Relaxed crystal structures

ThUC2 (I41/amd), relaxed in r2SCAN:
{"group": "I4_1/amd", "origin": 2, "cell": {"a": 5.247, "c": 10.12}, "sites": [["Th", "4a", 0, 0.75, 0.125], ["U", "4b", 0, 0.25, 0.375], ["C", "8e", 0, 0.25, 0.1457]]}

ThZrC2 (I41/amd), no spin, relaxed in r2SCAN:
{"group": "I4_1/amd", "origin": 2, "cell": {"a": 5.055, "c": 10.099}, "sites": [["Th", "4a", 0, 0.75, 0.125], ["Zr", "4b", 0, 0.25, 0.375], ["C", "8e", 0, 0.25, 0.1392]]}

LuThN2 (I41/amd), relaxed in r2SCAN:
{"group": "I4_1/amd", "origin": 2, "cell": {"a": 4.982, "c": 9.944}, "sites": [["Th", "4a", 0, 0.75, 0.125], ["Lu", "4b", 0, 0.25, 0.375], ["N", "8e", 0, 0.25, 0.132]]}

MgThN2 (I41/amd), no spin, relaxed in r2SCAN:
{"group": "I4_1/amd", "origin": 2, "cell": {"a": 4.756, "c": 11.041}, "sites": [["Th", "4a", 0, 0.75, 0.125], ["Mg", "4b", 0, 0.25, 0.375], ["N", "8e", 0, 0.25, 0.1022]]}

ThPaC2 (I41/amd), relaxed in r2SCAN:
{"group": "I4_1/amd", "origin": 2, "cell": {"a": 5.243, "c": 10.407}, "sites": [["Th", "4a", 0, 0.75, 0.125], ["Pa", "4b", 0, 0.25, 0.375], ["C", "8e", 0, 0.25, 0.1417]]}

ThBC (I41/amd), relaxed in r2SCAN:
{"group": "I4_1/amd", "origin": 2, "cell": {"a": 3.74, "c": 25.29}, "sites": [["Th", "8e", 0, 0.25, 0.1794], ["B", "8e", 0, 0.25, 0.0195], ["C", "8e", 0, 0.25, 0.0799]]}

CeThN2 (I41/amd), no spin, relaxed in r2SCAN:
{"group": "I4_1/amd", "origin": 2, "cell": {"a": 5.113, "c": 10.23}, "sites": [["Th", "4a", 0, 0.75, 0.125], ["Ce", "4b", 0, 0.25, 0.375], ["N", "8e", 0, 0.25, 0.1249]]}

GdThN2 (I41/amd), relaxed in r2SCAN:
{"group": "I4_1/amd", "origin": 2, "cell": {"a": 5.075, "c": 10.187}, "sites": [["Th", "4a", 0, 0.75, 0.125], ["Gd", "4b", 0, 0.25, 0.375], ["N", "8e", 0, 0.25, 0.1236]]}
